Relaxed structures: amorphous SiO2/HfO2 with an oxide layer of 75% Cs and 25% Gd

Each slab has the added oxide between SiO2 below and HfO2 above. Learned potentials melted, quenched and relaxed it. DFT then relaxed only its middle, for up to 12 steps.

A slab (Cs6Gd2Hf24O102Si24), relaxed in r2SCAN:
158
Lattice="10.5 0 0 0 10.5 0 0 0 31" pbc="T T F"
O 9.567 7.525 5.491
O 6.724 8.22 5.469
O 1.742 6.793 5.947
O 4.538 7.1 5.99
Si 8.147 7.855 6.259
Si 5.357 8.448 6.408
Si 0.199 6.823 6.469
O 7.968 3.675 6.639
O 10.166 5.298 6.718
Si 3.17 6.574 6.719
O 4.016 9.436 6.75
O 6.979 1.038 6.931
O 5.403 3.307 6.919
O 3.407 5.007 6.97
O 8.493 9.266 7.041
O 7.877 6.436 7.103
Si 6.842 2.643 7.267
Si 8.683 5.002 7.325
O 6.141 8.973 7.765
Si 7.304 10.127 7.752
Si 4.506 4.257 7.886
O 0.11 7.643 7.871
O 3.148 7.397 8.123
Si 3.329 9.028 8.198
O 1.824 9.548 8.448
O 5.345 5.358 8.799
O 6.963 2.756 8.877
O 3.683 3.305 8.897
O 8.854 4.557 8.898
Si 0.592 8.653 9.035
O 7.638 0.006 9.279
O 9.391 1.949 9.524
O 4.172 9.455 9.514
O 10.077 9.801 9.518
Si 8.341 3.205 9.623
Si 9.043 0.41 9.998
Si 3.214 3.674 10.405
Si 5.394 5.695 10.428
O 0.911 7.786 10.356
O 1.82 4.495 10.643
O 4.55 7.088 10.684
Si 4.507 8.686 10.901
O 6.859 5.757 11.033
O 8.007 3.593 11.13
O 4.461 4.489 11.08
O 9.255 6.383 11.122
O 2.957 2.249 11.161
O 8.926 0.292 11.627
Si 0.046 7.217 11.6
O 5.926 9.083 11.617
Si 8.373 5.119 11.743
O 3.406 9.295 11.975
Si 1.058 4.68 12.107
O 10.025 4.274 12.216
O 1.089 6.295 12.474
O 9.947 8.447 12.478
Si 2.402 2.185 12.678
Si 9.112 9.765 12.878
O 1.085 1.325 13.027
Cs 6.243 2.517 13.05
O 2.031 3.73 13.112
Si 6.211 8.812 13.202
O 7.91 5.227 13.3
O 3.585 1.254 13.391
Si 3.53 10.084 13.391
O 7.637 9.52 13.517
O 6.203 7.3 13.675
O 4.982 9.619 14.015
O 2.164 9.758 14.223
O 9.935 10.33 14.16
Si 0.951 0.396 14.385
Si 6.792 5.863 14.355
O 5.579 4.882 14.603
O 7.662 6.271 15.642
Cs 9.494 3.486 15.691
Cs 10.454 7.578 15.749
O 1.03 1.138 15.778
Cs 4.184 7.511 16.239
Cs 4.089 3.089 16.421
Cs 7.409 0.274 17.449
O 2.413 9.579 17.518
Hf 1.006 0.466 17.812
O 6.557 3.698 17.796
Gd 7.43 5.994 17.848
O 10.035 9.572 17.777
O 6.315 7.902 18.186
O 10.05 2.028 18.268
O 9.318 6.948 18.284
O 2.317 1.931 18.669
Hf 9.913 8.339 19.474
Gd 2.805 8.764 19.527
Hf 6.35 3.53 19.698
O 4.369 4.462 19.657
O 8.357 4.475 19.665
O 0.956 10.032 19.746
O 4.793 9.86 19.766
Hf 9.688 3.024 19.894
O 0.995 4.128 19.934
O 6.426 5.817 19.853
O 1.246 7.215 19.968
O 8.085 9.298 19.987
Hf 2.896 3.156 20.093
Hf 6.115 8.32 20.09
O 7.72 1.932 20.192
O 4.903 2.131 20.296
O 4.269 7.35 20.353
O 9.546 6.926 21.088
Hf 8.233 0.324 21.339
O 10.004 1.663 21.308
Hf 0.833 5.691 21.253
Hf 4.784 5.732 21.288
Hf 4.495 0.525 21.358
Hf 7.978 5.754 21.371
Hf 1.088 0.462 21.482
O 2.655 1.78 21.516
O 2.815 4.812 21.73
O 6.343 4.331 21.835
O 9.762 4.47 21.849
O 6.488 7.16 21.784
O 2.844 9.733 21.765
O 6.332 10.079 21.808
O 9.901 9.704 21.873
O 1.08 0.412 23.475
O 4.592 0.413 23.472
O 8.085 0.419 23.472
O 1.089 5.662 23.467
O 4.584 5.664 23.469
O 8.084 5.667 23.467
O 1.086 3.132 23.663
O 4.585 3.135 23.66
O 8.085 3.139 23.667
O 1.083 8.384 23.664
O 4.585 8.386 23.669
O 8.084 8.389 23.663
Hf 6.334 4.253 23.95
Hf 9.836 4.251 23.95
Hf 2.835 4.25 23.95
Hf 2.834 9.499 23.955
Hf 6.335 9.505 23.957
Hf 9.834 9.504 23.956
Hf 1.084 1.665 25.058
Hf 4.586 1.667 25.054
Hf 8.085 1.666 25.058
Hf 1.083 6.912 25.053
Hf 4.584 6.913 25.056
Hf 8.083 6.917 25.052
O 2.837 0.37 25.424
O 6.339 0.372 25.432
O 9.832 0.371 25.433
O 2.835 5.618 25.425
O 6.333 5.621 25.424
O 9.837 5.62 25.421
O 2.835 2.812 25.48
O 6.332 2.815 25.479
O 9.836 2.814 25.481
O 2.831 8.06 25.483
O 6.335 8.063 25.482
O 9.832 8.062 25.48

A slab (Cs6Gd2Hf24O102Si24), relaxed in r2SCAN:
158
Lattice="10.5 0 0 0 10.5 0 0 0 30" pbc="T T F"
O 8.241 4.316 5.08
O 5.349 4.508 5.212
O 0.232 5.026 5.199
O 10.277 2.437 5.601
O 2.716 5.594 5.613
O 0.695 7.567 5.669
Si 9.689 3.949 5.785
O 0.072 10.287 5.848
Si 6.854 4.629 5.894
O 8.18 1.117 6.041
Si 1.188 6.043 6.016
O 2.595 9.152 6.028
Si 3.985 4.705 6.138
O 5.634 1.477 6.261
Si 0.996 9.025 6.336
Si 9.772 1.103 6.399
O 3.477 3.138 6.376
O 6.851 6.189 6.404
O 5.046 8.304 6.841
Si 7.044 1.832 6.956
O 6.988 3.467 7.046
Si 4.295 1.884 7.073
Si 3.743 9.258 7.177
Si 5.669 6.847 7.343
O 3.729 0.395 7.391
O 9.613 4.097 7.412
O 4.532 5.652 7.388
O 0.929 5.877 7.627
O 0.747 9.041 7.946
O 9.845 1.242 8.051
O 7.288 1.22 8.452
O 4.702 2.615 8.458
Si 10.188 5.199 8.451
O 3.22 8.6 8.57
O 8.946 6.193 8.735
O 6.398 7.083 8.768
Si 1.722 8.772 9.193
Si 8.727 1.305 9.255
Si 7.688 6.591 9.626
O 2.656 4.003 9.664
Si 4.075 3.233 9.818
O 0.202 4.569 9.838
O 1.216 7.467 9.989
O 8.73 2.6 10.21
O 1.804 10.003 10.248
O 8.931 0.037 10.277
O 5.087 4.341 10.345
O 7.39 5.325 10.542
O 8.019 7.784 10.659
Si 1.475 4.26 10.791
O 3.926 2.067 10.946
Cs 5.477 9.787 11.219
Si 6.239 4.63 11.407
Si 1.157 7.122 11.58
O 1.586 2.925 11.725
O 1.732 5.615 11.722
Si 9.151 0.063 11.905
Si 8.524 2.923 11.85
Si 1.674 9.945 11.871
O 6.889 3.293 12.047
O 10.158 7.244 12.153
Si 8.618 7.731 12.172
Si 2.933 2.14 12.273
O 1.975 8.376 12.303
O 0.203 10.395 12.296
O 2.668 0.517 12.547
O 8.545 1.401 12.516
O 9.486 3.96 12.476
O 5.615 5.537 12.586
O 8.445 9.288 12.617
O 7.826 6.805 13.197
O 3.548 2.811 13.555
O 5.511 8.087 13.559
Si 6.219 6.697 13.665
Gd 5.336 3.71 14.576
O 6.249 5.827 15.015
Cs 9.136 4.811 15.232
O 6.545 2.217 15.328
Cs 3.81 9.399 15.623
Cs 7.604 9.632 15.801
Cs 2.353 5.675 16.301
Cs 1.27 1.513 16.666
O 4.943 3.981 16.671
O 4.57 0.994 17.331
Hf 6.139 2.303 17.308
O 4.341 7.311 17.338
Gd 6.193 5.945 17.394
O 8.113 7.193 17.452
O 7.753 1.143 17.775
O 7.639 4.117 17.787
O 2.094 9.988 18.618
O 10.276 2.447 18.952
O 10.094 5.854 19.042
O 9.778 9.555 18.991
O 2.577 2.47 19.107
O 2.468 5.722 19.084
Hf 3.695 0.631 19.188
O 5.231 2.548 19.191
Hf 9.101 4.029 19.225
O 5.024 5.664 19.241
Hf 8.971 7.684 19.169
O 4.752 9.345 19.207
Hf 3.863 7.354 19.302
Hf 8.769 0.882 19.465
Hf 3.737 4.122 19.657
O 7.307 8.066 20.006
O 7.902 2.775 20.114
O 2.048 7.799 20.307
Hf 1.015 9.541 20.331
O 7.207 0.408 20.542
Hf 1.006 5.955 20.628
Hf 1.152 2.387 20.749
O 2.134 0.631 20.814
Hf 5.963 9.255 20.798
Hf 6.173 2.262 20.935
O 2.091 4.168 20.943
O 10.139 0.737 21.028
O 10.096 4.169 21.038
O 10.141 7.619 20.979
O 4.791 0.681 21.075
O 4.736 7.695 21.129
O 4.89 3.876 21.216
O 3.058 2.377 22.734
O 8.308 2.37 22.734
O 3.057 5.872 22.733
O 8.307 5.874 22.733
O 3.056 9.37 22.732
O 8.306 9.373 22.735
O 0.338 2.371 22.93
O 5.586 2.372 22.932
O 0.335 5.867 22.93
O 5.586 5.873 22.929
O 0.333 9.37 22.93
O 5.587 9.373 22.93
Hf 4.474 0.621 23.215
Hf 9.722 0.622 23.216
Hf 4.472 4.122 23.217
Hf 9.722 4.119 23.217
Hf 4.472 7.623 23.216
Hf 9.721 7.619 23.216
Hf 1.81 2.371 24.32
Hf 7.06 2.371 24.321
Hf 1.809 5.869 24.32
Hf 7.058 5.872 24.319
Hf 1.808 9.369 24.317
Hf 7.06 9.371 24.321
O 0.665 0.621 24.743
O 3.106 0.623 24.685
O 5.914 0.621 24.745
O 8.357 0.625 24.692
O 0.663 4.119 24.746
O 3.106 4.124 24.692
O 5.913 4.123 24.744
O 8.354 4.122 24.689
O 0.665 7.619 24.74
O 3.107 7.621 24.691
O 5.915 7.624 24.743
O 8.357 7.622 24.692

A slab (Cs6Gd2Hf24O102Si24), relaxed in r2SCAN:
158
Lattice="10.5 0 0 0 10.5 0 0 0 30" pbc="T T F"
O 3.003 5.303 5.086
O 2.218 7.992 5.12
O 0.328 6.162 5.319
O 0.389 10.054 5.356
O 3.007 0.001 5.649
O 3.948 2.685 5.64
Si 1.937 6.441 5.624
O 8.006 0.011 5.777
O 9.13 8.247 5.845
Si 4.059 4.326 5.932
O 5.602 4.932 5.866
Si 1.809 9.397 5.882
O 8.254 5.712 6.084
Si 9.46 9.825 6.14
Si 9.542 6.713 6.197
Si 3.913 1.186 6.359
O 5.473 0.71 6.515
Si 6.841 5.403 6.864
Si 6.946 0.243 7.021
O 2.064 6.485 7.25
O 3.537 4.511 7.413
O 1.465 8.93 7.445
O 9.767 10.467 7.63
O 6.519 6.773 7.687
O 10.076 6.903 7.724
O 3.166 1.264 7.804
O 7.048 4.171 7.919
O 6.835 9.361 7.891
O 7.665 1.368 7.972
Si 1.074 7.456 8.085
Si 9.141 1.09 8.646
Si 6.793 7.977 8.746
O 10.055 2.446 8.882
Si 3.374 4.396 8.984
Si 2.962 0.678 9.341
O 2.034 3.523 9.325
O 4.742 3.66 9.336
Si 6.341 3.663 9.346
O 3.553 9.665 9.354
O 5.479 7.932 9.649
O 1.151 7.374 9.68
O 3.417 5.8 9.783
O 8.028 7.809 9.796
Si 0.501 3.381 9.863
O 1.461 0.546 9.974
O 9.304 0.474 10.127
O 6.492 2.18 10.093
O 0.079 4.915 10.223
O 6.813 4.852 10.33
O 3.867 1.51 10.416
Si 4.56 8.982 10.418
Si 0.629 6.346 10.836
Si 0.174 0.865 10.954
Si 5.385 1.329 11.004
O 5.503 10.176 11.032
O 0.386 2.487 11.229
Si 3.523 6.37 11.317
Si 8.353 7.687 11.409
O 3.757 7.986 11.428
O 9.86 7.027 11.58
O 1.948 6.091 11.807
Si 6.444 5.253 11.855
O 4.816 5.598 12.009
O 7.304 6.625 12.13
O 8.266 9.119 12.131
O 10.422 0.145 12.365
O 5.519 1.845 12.531
O 8.058 1.329 12.731
O 6.963 4.002 12.762
Si 8.88 10.391 13.053
Si 6.897 2.381 13.337
Cs 10.191 4.224 13.774
O 8.963 9.981 14.556
Cs 5.637 9.741 14.83
O 6.87 2.434 14.899
Cs 1.519 10.339 14.968
O 3.138 7.946 15.226
Cs 6.121 5.428 15.58
O 0.216 2.763 15.984
Cs 3.115 2.884 16.567
Cs 9.662 7.696 16.613
Gd 9.097 2.726 17.191
Gd 3.283 7.908 17.234
O 8.24 4.756 17.345
O 4.38 9.88 17.395
O 4.221 5.699 17.472
O 1.474 9.288 17.767
O 9.612 1.15 18.998
O 10.044 3.722 19.021
O 6.117 3.94 19.079
O 2.721 0.975 19.214
O 6.375 1.213 19.157
O 2.657 3.918 19.168
O 6.328 6.449 19.165
O 2.416 6.532 19.168
O 9.538 9.134 19.173
O 6.399 9.193 19.228
Hf 4.68 10.472 19.198
Hf 7.913 5.112 19.27
Hf 4.489 5.154 19.309
O 9.77 6.306 19.251
Hf 0.854 10.317 19.267
Hf 0.98 5.039 19.66
Hf 7.973 10.327 19.723
O 4.179 8.849 20.289
O 1.077 8.876 20.65
Hf 2.759 2.444 20.687
Hf 9.793 2.485 20.695
Hf 6.184 2.591 20.67
O 8.038 3.616 20.683
Hf 6.254 7.735 20.663
Hf 9.685 7.721 20.695
Hf 2.673 7.658 20.77
O 4.434 3.618 20.889
O 0.891 1.11 21.09
O 4.538 1.122 21.117
O 0.996 3.646 21.094
O 4.471 6.415 21.087
O 7.969 6.404 21.115
O 7.981 8.893 21.131
O 8.051 1.151 21.212
O 0.934 6.367 21.231
O 2.728 2.284 22.82
O 6.225 2.285 22.817
O 9.726 2.286 22.817
O 2.728 7.532 22.804
O 6.232 7.535 22.803
O 9.735 7.532 22.801
O 2.731 5.002 23.003
O 6.23 5.005 22.996
O 9.73 5.005 23.001
O 2.729 10.257 23.008
O 6.228 10.259 23.011
O 9.731 10.259 23.005
Hf 0.98 0.873 23.299
Hf 4.479 0.874 23.304
Hf 7.98 0.874 23.3
Hf 0.981 6.12 23.284
Hf 4.48 6.121 23.282
Hf 7.98 6.123 23.282
Hf 2.73 3.537 24.402
Hf 6.229 3.541 24.397
Hf 9.728 3.538 24.399
Hf 2.729 8.781 24.392
Hf 6.23 8.783 24.393
Hf 9.732 8.781 24.389
O 0.975 2.239 24.774
O 4.481 2.242 24.777
O 7.977 2.244 24.773
O 0.98 4.682 24.817
O 4.481 4.686 24.817
O 7.977 4.688 24.816
O 0.979 7.484 24.759
O 4.483 7.489 24.755
O 7.982 7.49 24.755
O 0.98 9.926 24.821
O 4.476 9.929 24.826
O 7.983 9.93 24.822

A slab (Cs6Gd2Hf24O102Si24), relaxed in r2SCAN:
158
Lattice="10.5 0 0 0 10.5 0 0 0 30" pbc="T T F"
O 7.656 1.917 5.324
O 2.867 2.865 5.289
O 5.545 3.432 5.256
O 0.218 3.483 5.251
O 0.972 0.906 5.387
O 0.403 8.743 5.444
O 8.999 10.304 5.444
O 10.279 6.094 5.561
O 8.203 4.44 5.66
Si 1.363 2.436 5.778
Si 7.058 3.302 5.872
Si 9.795 4.607 6.011
O 2.228 7.192 5.974
Si 0.024 10.211 5.966
Si 4.264 2.882 6.135
Si 7.805 0.562 6.189
Si 0.621 7.326 6.184
O 6.435 10.212 6.185
O 4.045 9.175 6.434
O 4.459 1.349 6.664
Si 3.308 7.849 6.983
Si 5.028 10.358 6.967
O 4.31 6.599 7.273
O 1.403 2.57 7.399
O 6.815 3.069 7.443
O 4.238 3.925 7.393
O 10.083 4.404 7.623
O 0.079 10.281 7.603
O 8.265 0.832 7.734
O 2.075 5.135 7.804
O 0.199 7.421 7.769
Si 3.682 5.298 8.026
Si 1.043 3.939 8.199
O 2.537 8.238 8.371
O 5.268 10.115 8.546
Si 9.358 0.05 8.655
Si 6.332 3.433 8.986
O 6.059 5.073 9.038
O 8.724 9.134 9.032
Si 1.147 7.766 9.07
O 5.073 2.429 9.403
O 1.078 3.513 9.721
O 3.687 5.38 9.681
O 5.073 7.761 9.746
O 9.843 0.98 9.874
O 7.536 6.997 9.883
Si 6.019 6.4 10.038
Si 5.293 9.372 9.976
O 1.368 6.474 10.061
O 7.375 3.16 10.233
O 0.66 8.876 10.151
Si 7.994 8.486 10.3
Si 4.545 1.6 10.716
O 6.762 9.474 10.661
O 4.313 10.459 10.736
Si 2.643 5.858 10.871
O 3.056 2.162 11.106
Si 1.745 3.11 11.13
Si 9.926 1.209 11.474
O 9.003 8.381 11.548
O 5.803 5.992 11.57
Si 0.1 8.806 11.723
O 5.708 1.828 11.824
Si 7.171 2.579 11.785
O 2.126 4.559 11.753
O 0.494 2.39 11.886
O 3.362 6.831 11.898
O 8.437 1.531 12.002
Cs 9.414 5.41 12.172
O 0.016 10.39 12.192
Si 4.836 6.778 12.713
O 0.805 7.924 12.787
O 7.244 3.598 12.982
O 5.28 8.26 13.018
Cs 2.989 9.948 13.568
O 4.736 5.747 13.928
Cs 7.842 8.808 14.383
Gd 6.397 4.611 14.797
O 8.346 5.683 14.921
Cs 1.758 5.996 14.95
Cs 9.715 2.137 15.418
O 1.862 3.009 15.75
O 4.926 3.634 16.328
O 6.268 6.299 16.611
O 9.817 7.414 16.658
O 7.541 4.048 16.915
Hf 8.361 5.994 16.862
Hf 3.152 3.222 17.076
O 10.371 10.398 17.264
Cs 4.95 8.836 17.664
Hf 5.643 4.85 17.891
O 8.05 1.648 18.025
O 3.238 4.998 17.993
Hf 0.074 8.593 17.995
O 9.673 5.091 18.244
O 2.141 8.873 18.298
O 3.43 2.01 18.645
Hf 8.296 3.465 18.778
O 7.357 5.645 18.814
O 8.663 9.133 18.824
Hf 9.47 0.661 18.918
O 10.148 2.535 19.221
O 6.149 3.24 19.251
O 5.004 5.666 19.611
O 0.514 7.528 19.745
O 6.01 0.253 19.841
O 0.741 0.088 19.953
Hf 3.04 5.5 19.994
Hf 4.901 1.855 20.088
Hf 10.08 5.771 20.136
O 1.222 4.644 20.185
Hf 2.108 9.175 20.234
O 6.108 7.848 20.339
Gd 1.519 2.228 20.363
Hf 7.383 9.353 20.36
Hf 6.718 6.067 20.638
O 8.597 4.318 20.705
O 3.132 7.399 20.73
O 3.316 0.415 20.755
O 8.617 0.393 20.802
O 3.577 3.683 20.778
O 8.553 7.192 20.813
O 4.995 2.171 22.369
O 10.246 2.172 22.371
O 4.997 5.673 22.372
O 10.247 5.672 22.372
O 4.997 9.171 22.372
O 10.247 9.171 22.371
O 2.468 2.17 22.566
O 7.718 2.169 22.565
O 2.468 5.668 22.566
O 7.719 5.668 22.567
O 2.469 9.167 22.567
O 7.718 9.168 22.567
Hf 3.581 0.419 22.854
Hf 8.832 0.419 22.854
Hf 3.582 3.918 22.854
Hf 8.834 3.918 22.855
Hf 3.583 7.418 22.856
Hf 8.832 7.419 22.855
Hf 0.996 2.167 23.955
Hf 6.245 2.167 23.955
Hf 0.996 5.667 23.957
Hf 6.247 5.667 23.956
Hf 0.997 9.165 23.956
Hf 6.246 9.166 23.955
O 4.95 0.422 24.327
O 10.2 0.421 24.328
O 4.951 3.921 24.327
O 10.2 3.921 24.329
O 4.95 7.421 24.33
O 10.2 7.422 24.331
O 2.142 0.417 24.377
O 7.392 0.417 24.377
O 2.142 3.917 24.38
O 7.392 3.917 24.379
O 2.141 7.415 24.379
O 7.391 7.416 24.379

A slab (Cs6Gd2Hf24O102Si24), relaxed in r2SCAN:
158
Lattice="10.5 0 0 0 10.5 0 0 0 30" pbc="T T F"
O 1.528 5.65 5.243
O 10.086 7.745 5.342
O 2.357 2.89 5.444
O 7.409 8.107 5.43
O 4.692 8.739 5.383
O 2.846 0.21 5.491
O 0.362 1.265 5.518
O 3.949 4.829 5.867
Si 0.961 7.053 5.924
O 2.122 8.178 5.862
O 8.904 10.155 5.911
Si 1.901 1.433 6.006
Si 2.369 4.428 5.997
O 8.444 2.309 6.143
Si 8.849 8.543 6.063
Si 3.306 9.261 6.09
O 6.804 4.389 6.156
Si 5.981 8.136 6.194
Si 9.491 1.085 6.363
Si 5.364 5.053 6.637
O 5.612 6.641 6.677
Si 8.04 3.655 6.967
O 9.398 4.539 7.218
O 0.579 6.617 7.441
O 1.598 4.3 7.453
O 6.166 9.104 7.501
O 1.927 1.31 7.639
O 8.875 8.168 7.637
O 3.611 9.394 7.689
O 9.86 1.13 7.95
Si 0.256 5.11 7.956
O 5.057 4.369 8.068
O 7.438 3.297 8.444
Si 4.966 9.235 8.58
Si 0.757 1.27 8.755
Si 8.033 7.747 8.935
O 7.412 6.362 8.991
Si 6.082 3.701 9.172
O 0.989 2.702 9.484
O 0.036 5.245 9.529
O 5.412 2.308 9.58
O 4.856 7.924 9.594
O 5.002 10.432 9.627
O 0.614 0.139 9.883
O 7.967 8.848 10.099
Si 5.564 1.094 10.596
O 6.576 4.3 10.585
Si 1.827 3.02 10.805
O 3.358 3.5 10.898
O 7.05 0.62 11.097
Si 0.353 5.526 11.075
O 1.377 6.762 11.188
Si 5.019 7.716 11.216
Si 1.047 0.131 11.451
O 2.034 9.369 11.492
Si 7.371 9.541 11.499
O 1.815 1.595 11.614
O 0.964 4.106 11.646
O 5.869 6.451 11.705
O 5.851 8.985 11.78
O 9.553 5.794 11.94
O 4.758 1.542 11.966
Si 6.329 4.957 12.013
O 3.659 7.549 12.081
Si 2.067 7.885 12.156
Si 4.023 2.986 12.35
O 0.06 0.252 12.695
O 5.17 4.068 12.747
O 8.242 9.34 12.793
O 7.499 4.921 13.123
O 2.943 2.971 13.516
Si 9.072 5.357 13.455
O 1.395 7.949 13.602
Gd 0.799 2.366 13.702
O 9.811 4.021 14.037
Cs 7.278 1.77 14.146
Gd 9.891 8.846 14.204
O 9.201 6.668 14.371
Cs 4.356 9.431 14.677
O 0.508 0.979 15.316
Cs 4.445 5.299 15.426
O 3.435 1.479 16.057
O 6.047 3.193 16.379
Cs 1.148 6.493 16.396
O 9.674 8.884 16.435
O 5.94 8.026 16.62
O 6.031 0.261 16.775
Hf 1.719 0.869 16.832
Cs 7.678 5.947 16.858
Hf 4.983 1.855 17.199
O 2.396 9.481 17.184
Cs 9.053 2.7 17.407
O 1.486 2.727 17.598
Hf 6.09 9.209 18.042
Hf 9.593 9.199 18.328
O 3.523 5.386 18.445
O 8.019 0.056 18.509
O 0.449 0.308 18.511
O 4.312 0.065 18.824
O 7.858 8.045 18.774
O 4.126 2.74 18.862
O 0.727 8.067 18.937
Hf 2.323 3.847 19.025
O 0.645 5.062 19.04
O 4.544 8.011 19.019
Hf 2.792 9.005 19.087
Hf 4.153 6.272 20.097
Hf 7.766 0.757 20.344
Hf 4.075 1.327 20.314
O 9.366 2.06 20.32
Hf 0.802 6.526 20.305
Hf 0.527 1.021 20.391
O 6.057 1.72 20.418
O 2.136 2.254 20.381
O 6.15 6.15 20.441
O 2.597 7.492 20.541
O 9.412 6.878 20.697
Hf 7.555 7.52 20.675
O 2.502 10.222 20.719
O 2.653 4.876 20.845
O 6.559 9.447 20.755
O 9.563 9.949 20.794
O 0.82 0.684 22.428
O 4.321 0.682 22.43
O 7.823 0.685 22.429
O 0.823 5.932 22.427
O 4.321 5.933 22.425
O 7.821 5.935 22.427
O 0.825 3.406 22.624
O 4.323 3.406 22.625
O 7.823 3.408 22.623
O 0.827 8.657 22.625
O 4.324 8.656 22.625
O 7.823 8.658 22.624
Hf 2.574 4.521 22.912
Hf 6.073 4.521 22.911
Hf 9.574 4.521 22.91
Hf 2.576 9.771 22.915
Hf 6.074 9.772 22.914
Hf 9.575 9.771 22.912
Hf 0.824 1.934 24.013
Hf 4.324 1.936 24.014
Hf 7.824 1.936 24.013
Hf 0.825 7.184 24.012
Hf 4.323 7.183 24.012
Hf 7.822 7.185 24.012
O 2.571 0.643 24.384
O 6.073 0.643 24.384
O 9.574 0.639 24.385
O 2.574 3.084 24.442
O 6.074 3.083 24.439
O 9.574 3.08 24.435
O 2.576 5.892 24.381
O 6.072 5.892 24.382
O 9.572 5.889 24.382
O 2.574 8.333 24.444
O 6.073 8.332 24.44
O 9.574 8.329 24.435

A slab (Cs6Gd2Hf24O102Si24), relaxed in r2SCAN:
158
Lattice="10.5 0 0 0 10.5 0 0 0 30" pbc="T T F"
O 2.196 9.582 5.105
O 3.457 1.497 5.244
O 4.907 9.695 5.263
O 2.229 6.995 5.39
O 3.56 4.339 5.487
O 10.252 8.343 5.62
Si 3.481 10.419 5.675
Si 1.383 8.343 5.824
O 7.583 8.795 5.875
Si 3.714 2.834 6.174
Si 2.72 5.62 6.154
Si 6.082 9.27 6.34
O 10.402 2.577 6.385
O 9.355 0.16 6.46
O 1.267 4.969 6.474
Si 9.071 9.065 6.531
O 5.261 2.635 6.694
Si 0.986 3.529 7.148
O 6.335 0.138 7.155
Si 9.438 1.567 7.241
O 5.471 8.047 7.204
O 2.467 2.821 7.271
O 3.37 10.364 7.315
O 7.912 2.169 7.394
O 3.667 6.087 7.4
O 1.453 8.596 7.43
Si 6.341 1.71 7.51
O 9.073 8.654 8.12
Si 4.519 7.212 8.212
Si 2.511 9.425 8.333
O 0.241 3.894 8.522
O 10.253 1.353 8.635
O 9.43 6.233 8.86
O 3.45 8.221 8.924
O 5.896 1.725 9.073
O 1.728 10.284 9.438
Si 9.942 4.861 9.516
O 5.364 6.641 9.455
Si 9.276 7.929 9.579
Si 0.21 0.313 9.836
O 7.711 7.8 10.076
O 9.707 9.607 10.132
O 8.646 4.088 10.208
O 5.012 9.87 10.313
Si 5.492 0.932 10.394
Si 6.438 7.049 10.621
O 0.485 5.081 10.798
O 4.17 1.674 11.016
O 10.088 7.468 10.996
Cs 3.422 4.731 11.136
O 0.397 1.187 11.243
O 6.648 5.58 11.263
O 6.649 1.081 11.543
Si 7.902 4.609 11.55
Si 4.586 8.97 11.659
O 5.929 8.036 11.825
Si 10.417 6.18 11.888
O 3.425 7.927 11.925
O 8.981 5.502 12.412
O 7.292 3.432 12.458
Si 1.089 0.662 12.631
Si 3.982 1.262 12.592
O 1.289 9.603 12.608
O 4.396 10.175 12.811
O 2.453 1.549 12.941
Si 6.683 1.979 12.945
Cs 8.554 9.4 12.88
O 0.84 6.451 13.156
O 5.062 2.202 13.367
Gd 2.212 8.043 13.767
O 0.233 0.994 13.992
O 7.453 1.365 14.157
Cs 9.672 3.597 14.443
Si 0.702 0.455 15.491
O 1.39 9.48 15.486
O 3.252 7.464 15.792
O 2.902 4.321 16.076
O 1.777 1.487 16.154
O 9.836 0.45 16.354
Cs 5.734 2.646 16.49
Cs 9.597 7.538 16.739
Cs 6.033 9.167 16.667
O 0.083 4.034 16.925
Hf 3.502 5.957 17.03
Hf 1.756 3.177 17.221
O 5.393 5.504 17.197
O 8.228 5.288 17.511
Gd 2.445 8.916 17.558
O 1.624 6.74 18.103
Hf 9.583 0.567 18.334
Hf 9.292 4.019 18.549
O 3.999 7.491 18.509
O 8.313 2.157 18.593
O 0.606 9.577 18.626
O 8.091 9.887 18.585
O 0.506 2.298 18.74
O 2.657 4.486 18.658
Hf 6.646 5.787 18.714
O 3.886 10.131 18.737
O 7.163 7.593 19.138
Si 1.612 5.641 19.324
O 4.04 2.351 19.402
O 0.147 5.072 19.591
O 7.462 4.223 19.652
O 5.116 5.667 20.14
Hf 4.113 0.637 20.322
O 6.339 0.591 20.35
O 9.839 0.566 20.417
Hf 7.451 9.185 20.352
Hf 7.41 2.395 20.527
Hf 3.947 4.062 20.545
Hf 4.038 7.402 20.459
O 2.568 5.906 20.611
O 2.003 0.61 20.737
Hf 0.644 2.15 20.726
Hf 0.613 9.469 20.655
O 2.34 8.455 21.013
O 9.287 2.971 21.097
O 5.616 8.505 21.086
O 9.29 8.564 21.053
O 5.662 3.122 21.197
O 2.224 3.258 21.194
O 0.509 9.829 22.738
O 4.006 9.828 22.738
O 7.508 9.829 22.74
O 0.509 4.581 22.756
O 4.008 4.58 22.757
O 7.511 4.582 22.756
O 0.511 2.058 22.947
O 4.013 2.055 22.946
O 7.513 2.058 22.948
O 0.509 7.303 22.939
O 4.011 7.303 22.941
O 7.51 7.303 22.94
Hf 2.262 3.172 23.242
Hf 5.762 3.172 23.243
Hf 9.261 3.174 23.242
Hf 2.26 8.42 23.223
Hf 5.761 8.42 23.222
Hf 9.261 8.419 23.223
Hf 0.511 0.583 24.326
Hf 4.011 0.582 24.326
Hf 7.512 0.583 24.327
Hf 0.51 5.839 24.335
Hf 4.01 5.84 24.336
Hf 7.51 5.84 24.337
O 2.258 4.548 24.711
O 5.76 4.548 24.711
O 9.259 4.548 24.712
O 2.262 9.795 24.691
O 5.759 9.794 24.689
O 9.263 9.792 24.691
O 2.262 1.733 24.762
O 5.763 1.732 24.765
O 9.261 1.732 24.764
O 2.259 6.989 24.756
O 5.76 6.99 24.758
O 9.26 6.989 24.758
